Relaxed structures from a DFT study of vanadium on Mo's site beside an adatom of H in free-standing monolayer 2H-MoSe2

They can include metastable forms and reference structures, such as a clean host or a free molecule. Learned potentials proposed many of the starting structures, and made any amorphous part.

A slab (HMo35Se72V, charge -2, net moment 2 μB), relaxed in HSE06:
109
Lattice="19.6876 0 0 -9.8438 17.05 0 0 0 19" pbc="T T F"
Se -1.637 4.773 7.25
Se -6.529 13.245 7.25
Se 6.512 13.226 7.223
Se 4.866 16.076 7.223
Se 3.293 1.901 7.267
Se 6.572 1.893 7.258
Se 9.849 1.893 7.256
Se 13.13 1.882 7.271
Se 16.423 1.897 7.282
Se 0.016 1.959 7.259
Se 4.926 4.744 7.258
Se 8.208 4.739 7.257
Se 11.491 4.734 7.259
Se 14.772 4.736 7.262
Se 1.65 4.766 7.253
Se -3.279 7.587 7.254
Se 0.001 7.592 7.253
Se 3.279 7.587 7.251
Se 6.564 7.582 7.256
Se 9.846 7.584 7.259
Se 13.129 7.58 7.258
Se -4.912 10.416 7.254
Se -1.639 10.42 7.252
Se 1.632 10.419 7.25
Se 4.903 10.407 7.252
Se 8.196 10.429 7.27
Se 11.488 10.424 7.262
Se -3.268 13.254 7.253
Se -0.005 13.253 7.25
Se 3.263 13.25 7.264
Se 9.855 13.273 7.282
Se -8.14 16.084 7.26
Se -4.892 16.096 7.253
Se -1.634 16.095 7.251
Se 1.621 16.092 7.252
Se 8.252 16.131 7.416
Mo 3.351 0.004 8.911
V 0.226 0.131 8.92
Mo 8.211 2.842 8.904
Mo 11.484 2.838 8.907
Mo 14.768 2.85 8.913
Mo -1.635 2.922 8.916
Mo 1.679 2.9 8.911
Mo 4.937 2.85 8.905
Mo -3.277 5.706 8.909
Mo 0.003 5.713 8.908
Mo 3.287 5.708 8.905
Mo 6.568 5.69 8.904
Mo 9.849 5.686 8.905
Mo 13.129 5.686 8.907
Mo -4.915 8.528 8.906
Mo -1.639 8.535 8.905
Mo 1.639 8.535 8.904
Mo 4.915 8.524 8.905
Mo 8.2 8.526 8.907
Mo 11.49 8.526 8.907
Mo -6.54 11.358 8.909
Mo -3.272 11.363 8.905
Mo -0.003 11.365 8.904
Mo 3.265 11.351 8.906
Mo 6.518 11.358 8.911
Mo 9.852 11.364 8.913
Mo 8.108 14.062 8.917
Mo -8.131 14.172 8.916
Mo -4.895 14.196 8.908
Mo -1.632 14.201 8.904
Mo 1.619 14.201 8.906
Mo 4.901 14.196 8.911
Mo -3.257 17.042 8.905
Mo -0.005 17.044 8.905
Mo 3.251 17.015 8.911
Mo 6.388 17.039 8.917
Se 8.251 16.13 10.316
Se 3.299 1.905 10.551
Se 6.573 1.894 10.551
Se 9.846 1.892 10.554
Se 13.123 1.884 10.55
Se 16.416 1.909 10.55
Se 0.024 1.974 10.576
Se 4.927 4.745 10.551
Se 8.208 4.738 10.551
Se 11.489 4.736 10.553
Se 14.77 4.743 10.557
Se -1.637 4.782 10.572
Se 1.654 4.772 10.562
Se -3.279 7.59 10.559
Se 0.002 7.595 10.558
Se 3.278 7.587 10.557
Se 6.562 7.58 10.554
Se 9.846 7.581 10.553
Se 13.129 7.58 10.554
Se -4.909 10.415 10.559
Se -1.638 10.421 10.557
Se 1.63 10.418 10.559
Se 4.898 10.402 10.562
Se 8.193 10.422 10.55
Se 11.493 10.419 10.557
Se -6.521 13.241 10.572
Se 3.257 13.247 10.551
Se 6.5 13.217 10.602
Se -3.265 13.254 10.558
Se -0.006 13.252 10.559
Se 9.861 13.261 10.551
Se -8.122 16.083 10.575
Se -4.884 16.096 10.562
Se -1.634 16.095 10.557
Se 1.614 16.09 10.562
Se 4.852 16.07 10.602
H 8.037 16.006 11.777

A slab (HMo35Se72V, charge -2), relaxed in HSE06:
109
Lattice="19.6876 0 0 -9.8438 17.05 0 0 0 19" pbc="T T F"
Se -6.498 13.241 7.233
Se 6.49 13.226 7.211
Se -8.114 16.098 7.249
Se 4.859 16.083 7.231
Se 0.003 1.894 7.292
Se 3.297 1.894 7.27
Se 6.573 1.895 7.26
Se 9.844 1.898 7.259
Se 13.117 1.889 7.272
Se 16.399 1.909 7.276
Se 1.644 4.74 7.255
Se 4.926 4.742 7.26
Se 8.207 4.746 7.259
Se 11.485 4.744 7.26
Se 14.764 4.744 7.264
Se -1.639 4.756 7.251
Se -3.278 7.581 7.255
Se 0.002 7.576 7.257
Se 3.277 7.575 7.254
Se 6.564 7.588 7.257
Se 9.844 7.597 7.262
Se 13.126 7.59 7.259
Se -4.907 10.415 7.258
Se -1.633 10.411 7.253
Se 1.634 10.41 7.252
Se 4.904 10.406 7.256
Se 8.202 10.448 7.271
Se 11.488 10.444 7.262
Se -3.253 13.248 7.253
Se -0.001 13.247 7.251
Se 3.256 13.249 7.264
Se 9.856 13.324 7.302
Se -4.873 16.09 7.257
Se -1.628 16.094 7.254
Se 1.618 16.093 7.254
Se 8.226 16.143 7.411
V 0.246 0.02 8.924
Mo 16.225 0.015 8.921
Mo 4.94 2.849 8.908
Mo 8.209 2.849 8.906
Mo 11.477 2.848 8.909
Mo -1.663 2.904 8.918
Mo 1.669 2.872 8.913
Mo 14.753 2.856 8.916
Mo -3.277 5.701 8.91
Mo 0.003 5.692 8.909
Mo 3.282 5.693 8.906
Mo 6.567 5.695 8.906
Mo 9.845 5.696 8.907
Mo 13.122 5.697 8.908
Mo -4.913 8.526 8.907
Mo -1.637 8.525 8.907
Mo 1.64 8.525 8.906
Mo 4.914 8.519 8.906
Mo 8.198 8.541 8.908
Mo 11.489 8.543 8.908
Mo 3.263 11.349 8.908
Mo -6.535 11.365 8.91
Mo -3.262 11.358 8.907
Mo 0.001 11.357 8.906
Mo 6.52 11.366 8.912
Mo 9.856 11.384 8.912
Mo 8.05 14.089 8.914
Mo -8.052 14.2 8.918
Mo -4.873 14.187 8.911
Mo -1.624 14.197 8.907
Mo 1.617 14.2 8.908
Mo 4.889 14.197 8.912
Mo -6.479 17.044 8.915
Mo -3.247 17.043 8.908
Mo -0.004 17.047 8.907
Mo 3.243 17.022 8.913
Se 8.227 16.148 10.325
Se 0.014 1.912 10.547
Se 9.858 13.312 10.527
Se 3.303 1.899 10.554
Se 6.575 1.896 10.555
Se 9.842 1.898 10.556
Se 13.11 1.891 10.554
Se 16.392 1.922 10.562
Se 1.648 4.747 10.563
Se 4.927 4.744 10.553
Se 8.206 4.746 10.553
Se 11.483 4.746 10.555
Se -1.639 4.766 10.574
Se 14.761 4.752 10.558
Se -3.277 7.585 10.561
Se 0.003 7.58 10.557
Se 3.277 7.576 10.558
Se 6.563 7.587 10.556
Se 9.844 7.595 10.552
Se 13.126 7.591 10.556
Se -4.904 10.413 10.558
Se -1.633 10.411 10.559
Se 1.632 10.409 10.561
Se 4.899 10.401 10.56
Se 8.201 10.442 10.55
Se 11.491 10.439 10.557
Se -6.49 13.235 10.592
Se -3.25 13.246 10.563
Se -0.002 13.245 10.562
Se 3.251 13.245 10.554
Se 6.481 13.219 10.615
Se -8.096 16.09 10.594
Se -4.865 16.089 10.565
Se -1.627 16.093 10.56
Se 1.611 16.091 10.565
Se 4.844 16.077 10.6
H 8.042 16.037 11.789

A slab (HMo35Se72V), relaxed in r2SCAN+rVV10:
109
Lattice="19.822 0 0 -9.911 17.1663 0 0 0 19" pbc="T T F"
Se 3.312 1.907 7.84
Se 6.608 1.905 7.843
Se 9.909 1.906 7.842
Se 13.207 1.908 7.842
Se 16.487 1.925 7.818
Se -1.647 4.754 7.84
Se 1.656 4.768 7.84
Se 4.956 4.769 7.843
Se 8.258 4.768 7.843
Se 11.56 4.77 7.843
Se 14.862 4.775 7.842
Se -3.301 7.624 7.844
Se 0.002 7.624 7.844
Se 3.305 7.63 7.842
Se 6.607 7.63 7.843
Se 9.911 7.63 7.843
Se 13.215 7.632 7.842
Se -4.954 10.491 7.844
Se -1.65 10.488 7.843
Se 1.654 10.489 7.844
Se 4.956 10.489 7.842
Se 8.259 10.489 7.843
Se 11.566 10.491 7.843
Se 6.61 13.348 7.84
Se 9.915 13.344 7.839
Se -6.611 13.357 7.842
Se -3.304 13.352 7.845
Se 0.003 13.351 7.843
Se 3.309 13.353 7.844
Se -4.962 16.212 7.842
Se -1.651 16.211 7.844
Se 1.658 16.213 7.844
Se 4.97 16.215 7.84
Se 0.031 1.886 7.85
Se -8.301 16.236 7.875
Se 8.293 16.197 7.85
Mo 3.307 0.009 9.501
Mo 9.914 0 9.5
Mo 13.225 0.002 9.5
Mo 16.524 0.006 9.5
V 19.816 0.004 9.5
H 18.152 0.964 9.5
Mo 1.672 2.868 9.5
Mo 4.959 2.862 9.5
Mo 8.259 2.86 9.5
Mo 11.559 2.861 9.5
Mo 14.853 2.869 9.5
Mo 18.167 2.853 9.5
Mo -3.3 5.712 9.5
Mo 0.001 5.712 9.5
Mo 3.304 5.725 9.5
Mo 6.607 5.723 9.5
Mo 9.91 5.723 9.5
Mo 13.213 5.725 9.5
Mo -4.954 8.58 9.5
Mo -1.649 8.579 9.5
Mo 1.654 8.58 9.5
Mo 4.955 8.583 9.5
Mo 8.258 8.583 9.5
Mo 11.564 8.583 9.5
Mo -6.605 11.447 9.5
Mo -3.301 11.442 9.5
Mo 0.003 11.443 9.5
Mo 3.307 11.444 9.5
Mo 6.605 11.443 9.5
Mo 9.912 11.44 9.5
Mo -4.958 14.307 9.5
Mo -1.649 14.304 9.5
Mo 1.656 14.305 9.5
Mo 4.965 14.31 9.5
Mo 8.264 14.284 9.5
Mo 11.556 14.298 9.5
Mo -3.305 17.163 9.5
Se -8.301 16.236 11.126
Se 8.293 16.197 11.15
Se 0.03 1.886 11.15
Se 3.312 1.907 11.161
Se 6.609 1.905 11.157
Se 9.909 1.906 11.158
Se 13.207 1.908 11.158
Se 16.487 1.925 11.182
Se -1.647 4.754 11.16
Se 1.656 4.768 11.161
Se 4.956 4.769 11.157
Se 8.258 4.768 11.157
Se 11.56 4.77 11.157
Se 14.862 4.775 11.158
Se -3.301 7.624 11.156
Se 0.002 7.624 11.156
Se 3.305 7.63 11.159
Se 6.607 7.63 11.158
Se 9.911 7.63 11.157
Se 13.215 7.632 11.158
Se -4.954 10.49 11.157
Se -1.65 10.488 11.157
Se 1.654 10.489 11.157
Se 4.956 10.489 11.159
Se 8.259 10.489 11.157
Se 11.565 10.491 11.157
Se 6.609 13.348 11.16
Se 9.915 13.344 11.161
Se -6.611 13.357 11.159
Se -3.304 13.351 11.156
Se 0.003 13.351 11.157
Se 3.31 13.353 11.156
Se -4.962 16.212 11.159
Se -1.651 16.211 11.157
Se 1.658 16.213 11.156
Se 4.97 16.215 11.16

A slab (HMo35Se72V), relaxed in HSE06:
109
Lattice="19.6876 0 0 -9.8438 17.05 0 0 0 19" pbc="T T F"
Se 3.289 1.894 7.846
Se 6.563 1.892 7.85
Se 9.841 1.893 7.849
Se 13.117 1.895 7.849
Se 16.375 1.912 7.827
Se -1.637 4.724 7.845
Se 1.643 4.734 7.847
Se 4.922 4.737 7.85
Se 8.201 4.736 7.849
Se 11.482 4.737 7.85
Se 14.761 4.742 7.849
Se 3.282 7.578 7.848
Se 6.562 7.578 7.849
Se 9.843 7.579 7.849
Se 13.124 7.58 7.848
Se -4.921 10.42 7.85
Se -1.639 10.417 7.85
Se 4.922 10.419 7.849
Se 8.202 10.419 7.85
Se 11.487 10.419 7.849
Se -6.566 13.267 7.848
Se 0.003 13.26 7.85
Se 6.566 13.26 7.847
Se 9.848 13.254 7.846
Se -4.929 16.103 7.848
Se 4.934 16.105 7.845
Se 0.027 1.868 7.861
Se -3.279 7.573 7.851
Se 0.001 7.572 7.851
Se 1.642 10.418 7.851
Se -3.282 13.261 7.851
Se 3.287 13.263 7.852
Se -8.244 16.126 7.879
Se -1.641 16.102 7.85
Se 1.646 16.103 7.851
Se 8.239 16.092 7.861
Mo 3.284 0.009 9.499
Mo 9.846 0 9.5
Mo 13.135 0.001 9.5
Mo 16.405 0.007 9.5
H 18.027 0.958 9.501
Mo 1.661 2.846 9.5
Mo 4.925 2.842 9.499
Mo 8.203 2.841 9.499
Mo 11.48 2.841 9.5
Mo 14.751 2.85 9.5
Mo 18.04 2.839 9.5
Mo -3.277 5.674 9.5
Mo -0.001 5.672 9.5
Mo 3.28 5.685 9.5
Mo 6.562 5.684 9.499
Mo 9.842 5.684 9.499
Mo 13.123 5.687 9.5
Mo -4.921 8.522 9.499
Mo -1.639 8.521 9.5
Mo 1.642 8.522 9.5
Mo 4.921 8.525 9.5
Mo 8.202 8.525 9.499
Mo 11.485 8.525 9.499
Mo -6.561 11.369 9.499
Mo -3.279 11.365 9.499
Mo 0.002 11.365 9.5
Mo 3.284 11.366 9.5
Mo 6.56 11.366 9.5
Mo 9.845 11.363 9.499
Mo -4.925 14.21 9.499
Mo -1.638 14.207 9.5
Mo 1.644 14.208 9.5
Mo 4.931 14.215 9.5
Mo 8.21 14.188 9.5
Mo 11.477 14.201 9.499
V -9.84 17.048 9.5
Mo -3.283 17.047 9.499
Se 0.027 1.868 11.138
Se 6.563 1.892 11.149
Se 4.922 4.737 11.149
Se 8.201 4.736 11.149
Se 11.482 4.738 11.149
Se -3.279 7.573 11.148
Se 0.001 7.572 11.148
Se 6.562 7.578 11.15
Se 9.843 7.579 11.149
Se -4.921 10.42 11.149
Se -1.639 10.417 11.149
Se 1.642 10.418 11.149
Se 8.202 10.419 11.149
Se 11.487 10.419 11.149
Se -3.282 13.261 11.148
Se 0.002 13.26 11.149
Se 3.287 13.263 11.148
Se -8.244 16.126 11.12
Se -1.641 16.102 11.149
Se 1.646 16.103 11.148
Se 8.239 16.092 11.139
Se 3.29 1.894 11.153
Se 9.841 1.893 11.15
Se 13.117 1.895 11.151
Se 16.375 1.912 11.173
Se -1.637 4.724 11.155
Se 1.643 4.734 11.152
Se 14.761 4.743 11.151
Se 3.282 7.577 11.151
Se 13.124 7.58 11.15
Se 4.922 10.419 11.151
Se -6.566 13.267 11.151
Se 6.566 13.26 11.153
Se 9.848 13.253 11.153
Se -4.929 16.103 11.151
Se 4.934 16.105 11.155

A slab (HMo35Se72V, charge +2, net moment 2 μB), relaxed in HSE06:
109
Lattice="19.6876 0 0 -9.8438 17.05 0 0 0 19" pbc="T T F"
Se 0.015 1.892 7.239
Se 3.298 1.904 7.2
Se 6.57 1.897 7.198
Se 9.84 1.897 7.194
Se 13.118 1.897 7.208
Se 16.399 1.898 7.207
Se -1.64 4.748 7.194
Se 1.652 4.742 7.202
Se 4.928 4.741 7.198
Se 8.205 4.737 7.193
Se 11.48 4.736 7.195
Se 14.758 4.74 7.194
Se -3.283 7.576 7.197
Se 0.003 7.578 7.198
Se 3.284 7.58 7.194
Se 6.563 7.573 7.194
Se 9.842 7.574 7.195
Se 13.124 7.576 7.189
Se -4.924 10.418 7.197
Se -1.639 10.42 7.194
Se 1.641 10.418 7.197
Se 4.919 10.409 7.202
Se 8.202 10.411 7.208
Se 11.485 10.41 7.194
Se 6.54 13.23 7.193
Se -6.552 13.255 7.194
Se -3.279 13.263 7.198
Se 0 13.262 7.197
Se 3.282 13.261 7.214
Se 9.844 13.253 7.206
Se -8.198 16.116 7.239
Se -4.911 16.109 7.202
Se -1.637 16.104 7.194
Se 1.631 16.105 7.202
Se 4.884 16.098 7.193
Se 8.214 16.109 7.356
Mo 8.206 2.846 8.849
Mo 6.568 5.683 8.849
Mo 9.843 5.682 8.847
Mo 13.122 5.688 8.847
Mo -1.64 8.527 8.847
Mo 1.644 8.524 8.85
Mo 11.488 8.52 8.847
Mo 14.76 8.521 8.846
Mo -3.279 11.365 8.847
Mo 0 11.366 8.849
Mo -1.639 14.211 8.85
Mo 3.308 0.017 8.862
Mo 6.575 0.001 8.851
Mo 9.839 0.005 8.851
Mo 16.281 0.025 8.876
V 0.116 0.066 8.887
Mo 4.932 2.847 8.853
Mo 11.476 2.842 8.851
Mo -1.645 2.877 8.861
Mo 1.669 2.855 8.862
Mo 14.762 2.856 8.857
Mo 0.001 5.683 8.852
Mo 3.289 5.693 8.851
Mo 16.401 5.677 8.85
Mo 4.924 8.517 8.851
Mo 8.2 8.517 8.851
Mo 3.281 11.358 8.855
Mo 6.553 11.358 8.863
Mo 9.855 11.355 8.858
Mo 13.117 11.365 8.85
Mo 8.162 14.086 8.876
Mo -8.175 14.186 8.861
Mo -4.921 14.209 8.852
Mo 1.633 14.212 8.855
Mo 4.934 14.215 8.867
Mo 3.269 17.046 8.863
Se 8.209 16.105 10.336
Se 0.018 1.922 10.501
Se 3.307 1.909 10.519
Se 6.574 1.898 10.504
Se 9.838 1.899 10.506
Se 13.109 1.906 10.506
Se 16.389 1.924 10.52
Se 4.931 4.744 10.504
Se 8.206 4.738 10.503
Se 11.48 4.74 10.5
Se -1.642 4.76 10.514
Se 1.655 4.754 10.508
Se 14.754 4.751 10.507
Se -3.284 7.58 10.497
Se 0.001 7.583 10.501
Se 3.283 7.58 10.506
Se 6.564 7.57 10.506
Se 9.845 7.571 10.5
Se 13.124 7.577 10.503
Se -4.921 10.415 10.497
Se -1.641 10.419 10.501
Se 1.636 10.416 10.504
Se 4.912 10.4 10.51
Se 8.206 10.399 10.506
Se 11.492 10.401 10.507
Se -6.543 13.247 10.514
Se 6.526 13.214 10.544
Se 9.861 13.231 10.52
Se -3.276 13.259 10.501
Se -0.005 13.258 10.504
Se 3.271 13.255 10.503
Se -8.17 16.104 10.501
Se -4.899 16.105 10.508
Se -1.637 16.102 10.506
Se 1.619 16.104 10.51
Se 4.863 16.094 10.544
H 8.129 16.059 11.811

A slab (HMo35Se72V), relaxed in HSE06:
109
Lattice="19.6876 0 0 -9.8438 17.05 0 0 0 19" pbc="T T F"
Se 3.274 1.897 7.813
Se 6.558 1.898 7.789
Se 9.844 1.897 7.78
Se 13.13 1.898 7.789
Se 16.414 1.897 7.814
Se -1.639 4.722 7.803
Se 1.639 4.722 7.803
Se 4.92 4.735 7.789
Se 8.202 4.738 7.779
Se 11.486 4.738 7.779
Se 14.768 4.735 7.789
Se -3.28 7.577 7.78
Se 0 7.569 7.788
Se 3.281 7.577 7.78
Se 6.563 7.58 7.777
Se 9.844 7.581 7.776
Se 13.126 7.58 7.777
Se -4.923 10.424 7.777
Se -1.641 10.42 7.777
Se 1.641 10.42 7.777
Se 4.924 10.424 7.777
Se 8.204 10.425 7.781
Se 11.484 10.425 7.781
Se -6.57 13.272 7.789
Se -3.286 13.268 7.782
Se 0 13.265 7.777
Se 3.287 13.268 7.782
Se 6.571 13.273 7.789
Se 9.844 13.27 7.796
Se -4.933 16.111 7.795
Se -1.643 16.107 7.78
Se 1.644 16.107 7.78
Se 4.934 16.111 7.795
Se 0 1.852 7.887
Se -8.249 16.135 7.866
Se 8.249 16.135 7.866
Mo 6.565 0.001 9.437
Mo 9.844 0.002 9.429
Mo 13.123 0.001 9.438
Mo 4.927 2.847 9.449
Mo 8.205 2.845 9.431
Mo 11.483 2.845 9.431
Mo 14.761 2.847 9.449
Mo -3.284 5.691 9.44
Mo 0 5.683 9.449
Mo 3.284 5.691 9.44
Mo 6.565 5.688 9.431
Mo 9.844 5.687 9.427
Mo 13.123 5.688 9.431
Mo -4.922 8.529 9.427
Mo -1.641 8.528 9.43
Mo 1.642 8.528 9.43
Mo 4.923 8.529 9.427
Mo 8.203 8.527 9.426
Mo 11.485 8.527 9.426
Mo -6.56 11.369 9.431
Mo -3.281 11.369 9.427
Mo 0 11.369 9.425
Mo 3.281 11.369 9.427
Mo 6.561 11.369 9.431
Mo 9.844 11.366 9.437
Mo -4.923 14.211 9.439
Mo -1.64 14.211 9.428
Mo 1.64 14.211 9.428
Mo 4.923 14.212 9.439
V -0.001 0.005 9.504
Mo 3.296 0.012 9.466
Mo 16.392 0.011 9.466
Mo 1.663 2.855 9.481
Mo 18.025 2.856 9.481
Mo 8.204 14.193 9.457
Mo 11.484 14.193 9.456
Se 3.31 1.902 11.12
Se 6.575 1.897 11.088
Se 9.844 1.897 11.08
Se 13.113 1.897 11.088
Se 16.379 1.902 11.12
Se 4.931 4.749 11.089
Se 8.207 4.741 11.079
Se 11.482 4.741 11.079
Se 14.757 4.749 11.089
Se -1.655 4.77 11.11
Se 1.655 4.769 11.109
Se -3.285 7.591 11.082
Se 0 7.59 11.084
Se 3.285 7.591 11.082
Se 6.564 7.584 11.078
Se 9.844 7.581 11.076
Se 13.124 7.584 11.078
Se -4.919 10.421 11.078
Se -1.64 10.424 11.077
Se 1.64 10.424 11.077
Se 4.92 10.421 11.078
Se 8.2 10.416 11.08
Se 11.488 10.416 11.08
Se -6.552 13.25 11.094
Se 6.553 13.25 11.094
Se 9.845 13.243 11.104
Se -3.276 13.26 11.08
Se 0 13.262 11.077
Se 3.277 13.26 11.08
Se -8.173 16.079 11.094
Se -4.904 16.099 11.099
Se -1.635 16.102 11.082
Se 1.636 16.102 11.082
Se 4.904 16.099 11.1
Se 8.172 16.078 11.096
H -0.01 0.365 11.224
Se 0 2.032 11.176

A slab (HMo35Se72V), relaxed in HSE06:
109
Lattice="19.6876 0 0 -9.8438 17.05 0 0 0 19" pbc="T T F"
Se 0.013 1.867 7.24
Se 3.283 1.895 7.211
Se 6.563 1.893 7.202
Se 9.843 1.894 7.202
Se 13.124 1.894 7.214
Se 16.396 1.907 7.208
Se -1.637 4.727 7.211
Se 1.642 4.736 7.202
Se 4.922 4.736 7.202
Se 8.203 4.735 7.202
Se 11.484 4.735 7.203
Se 14.765 4.74 7.206
Se -3.279 7.576 7.203
Se 0.001 7.575 7.203
Se 3.281 7.577 7.202
Se 6.563 7.576 7.202
Se 9.844 7.576 7.203
Se 13.127 7.578 7.203
Se -4.921 10.421 7.203
Se -1.639 10.419 7.202
Se 1.643 10.42 7.202
Se 4.921 10.415 7.204
Se 8.203 10.417 7.214
Se 11.489 10.415 7.206
Se 9.85 13.245 7.207
Se -6.567 13.267 7.211
Se -3.282 13.262 7.203
Se 0.002 13.261 7.202
Se 3.288 13.264 7.213
Se 6.564 13.252 7.204
Se -8.22 16.126 7.24
Se -4.92 16.103 7.202
Se -1.64 16.102 7.202
Se 1.638 16.103 7.204
Se 4.915 16.107 7.205
Se 8.252 16.13 7.322
Mo 3.302 -0.001 8.862
Mo 9.842 0 8.853
Mo 16.334 0.044 8.874
V 0.091 0.051 8.873
Mo 4.928 2.844 8.855
Mo 8.204 2.84 8.852
Mo 11.479 2.843 8.856
Mo 18.035 2.838 8.866
Mo 1.651 2.859 8.862
Mo 14.763 2.854 8.863
Mo -3.281 5.686 8.856
Mo 0.006 5.683 8.856
Mo 3.282 5.685 8.853
Mo 6.562 5.683 8.852
Mo 9.844 5.682 8.853
Mo 13.123 5.685 8.854
Mo -4.919 8.526 8.853
Mo -1.639 8.525 8.852
Mo 1.642 8.526 8.852
Mo 4.922 8.522 8.853
Mo 8.203 8.518 8.855
Mo 11.486 8.521 8.854
Mo -6.559 11.364 8.856
Mo -3.28 11.367 8.852
Mo 0.003 11.367 8.852
Mo 3.283 11.362 8.855
Mo 6.552 11.361 8.862
Mo 9.854 11.357 8.863
Mo 8.206 14.122 8.874
Mo -4.918 14.212 8.856
Mo -1.638 14.207 8.852
Mo 1.638 14.21 8.855
Mo 4.933 14.214 8.863
Mo 11.476 14.198 8.866
Mo -3.278 17.048 8.853
Mo 3.272 17.042 8.862
Se 8.252 16.13 10.326
Se 0.02 1.89 10.496
Se 3.292 1.9 10.507
Se 6.566 1.893 10.503
Se 9.84 1.894 10.504
Se 13.115 1.898 10.506
Se 16.391 1.926 10.527
Se -1.637 4.739 10.507
Se 1.646 4.746 10.511
Se 4.924 4.738 10.503
Se 8.202 4.735 10.501
Se 11.482 4.738 10.504
Se 14.762 4.75 10.509
Se -3.278 7.58 10.504
Se 0.002 7.579 10.503
Se 3.281 7.577 10.503
Se 6.561 7.573 10.504
Se 9.845 7.573 10.504
Se 13.128 7.578 10.504
Se -4.917 10.419 10.504
Se -1.638 10.42 10.501
Se 1.64 10.418 10.503
Se 4.915 10.408 10.508
Se 8.202 10.407 10.506
Se 11.495 10.408 10.509
Se 6.549 13.237 10.526
Se 9.864 13.23 10.527
Se -6.558 13.262 10.507
Se -3.278 13.26 10.503
Se 0 13.259 10.504
Se 3.28 13.259 10.502
Se -8.196 16.121 10.496
Se -4.91 16.101 10.512
Se -1.64 16.101 10.503
Se 1.628 16.1 10.509
Se 4.895 16.101 10.527
H 8.165 16.079 11.798

A slab (HMo35Se72V, charge -1, net moment 1 μB), relaxed in HSE06:
109
Lattice="19.6876 0 0 -9.8438 17.05 0 0 0 19" pbc="T T F"
Se 3.285 1.887 7.245
Se 6.566 1.891 7.234
Se 9.84 1.894 7.235
Se 13.113 1.892 7.248
Se 16.388 1.922 7.248
Se 1.64 4.736 7.233
Se 4.92 4.735 7.236
Se 8.202 4.738 7.235
Se 11.482 4.739 7.237
Se 14.762 4.747 7.242
Se -1.642 4.755 7.231
Se -3.279 7.585 7.234
Se 0.004 7.58 7.236
Se 3.282 7.58 7.233
Se 6.563 7.58 7.234
Se 9.843 7.582 7.236
Se 13.126 7.583 7.237
Se -4.913 10.418 7.233
Se -1.634 10.418 7.233
Se 1.644 10.42 7.231
Se 4.922 10.42 7.234
Se 8.204 10.427 7.247
Se 11.491 10.42 7.238
Se -6.547 13.253 7.242
Se -3.27 13.255 7.232
Se 0.004 13.256 7.231
Se 3.284 13.262 7.244
Se 6.562 13.262 7.232
Se 9.857 13.259 7.241
Se -8.145 16.09 7.227
Se -4.89 16.093 7.229
Se -1.633 16.096 7.231
Se 1.625 16.098 7.232
Se 4.88 16.099 7.213
Se -0.008 1.882 7.283
Se 8.245 16.167 7.377
Mo 16.248 0.04 8.904
Mo 4.931 2.84 8.884
Mo 8.202 2.842 8.883
Mo 11.472 2.844 8.887
Mo 1.66 2.863 8.89
Mo 14.747 2.859 8.895
Mo 18.004 2.897 8.898
Mo -3.278 5.703 8.889
Mo 0.002 5.691 8.887
Mo 3.28 5.69 8.883
Mo 6.561 5.687 8.883
Mo 9.841 5.687 8.884
Mo 13.119 5.693 8.887
Mo -4.917 8.53 8.885
Mo -1.637 8.53 8.884
Mo 1.644 8.53 8.883
Mo 4.922 8.527 8.884
Mo 8.202 8.525 8.886
Mo 11.485 8.527 8.886
Mo -6.547 11.357 8.887
Mo -3.272 11.364 8.884
Mo 0.005 11.365 8.883
Mo 3.281 11.361 8.885
Mo 6.549 11.37 8.891
Mo 9.858 11.366 8.892
Mo 8.202 14.129 8.897
Mo -8.182 14.188 8.895
Mo -4.898 14.203 8.887
Mo -1.632 14.202 8.883
Mo 1.632 14.207 8.886
Mo 4.924 14.218 8.891
V -9.618 17.046 8.899
Mo -6.505 17.03 8.891
Mo -3.261 17.043 8.884
Mo -0.005 17.046 8.884
Mo 3.252 17.03 8.892
Se 8.239 16.171 10.322
Se 0.007 1.9 10.514
Se 3.292 1.891 10.531
Se 6.567 1.892 10.533
Se 9.836 1.894 10.534
Se 13.104 1.893 10.535
Se 1.645 4.743 10.54
Se 4.921 4.737 10.531
Se 8.2 4.738 10.531
Se 11.48 4.741 10.534
Se 14.758 4.756 10.538
Se -3.278 7.59 10.538
Se 0.005 7.584 10.534
Se 3.282 7.58 10.533
Se 6.561 7.578 10.534
Se 9.843 7.58 10.534
Se 13.126 7.584 10.535
Se -4.91 10.418 10.538
Se -1.633 10.419 10.534
Se 1.642 10.419 10.536
Se 4.916 10.414 10.538
Se 8.203 10.419 10.533
Se 11.496 10.415 10.538
Se -6.539 13.249 10.537
Se 9.866 13.249 10.549
Se -3.267 13.254 10.536
Se 0.002 13.254 10.536
Se 3.278 13.257 10.53
Se -4.882 16.092 10.545
Se -1.634 16.095 10.536
Se 1.617 16.095 10.542
Se 16.381 1.938 10.551
Se -1.641 4.766 10.552
Se 6.551 13.251 10.553
Se -8.127 16.084 10.567
Se 4.861 16.091 10.577
H 8.088 16.042 11.787
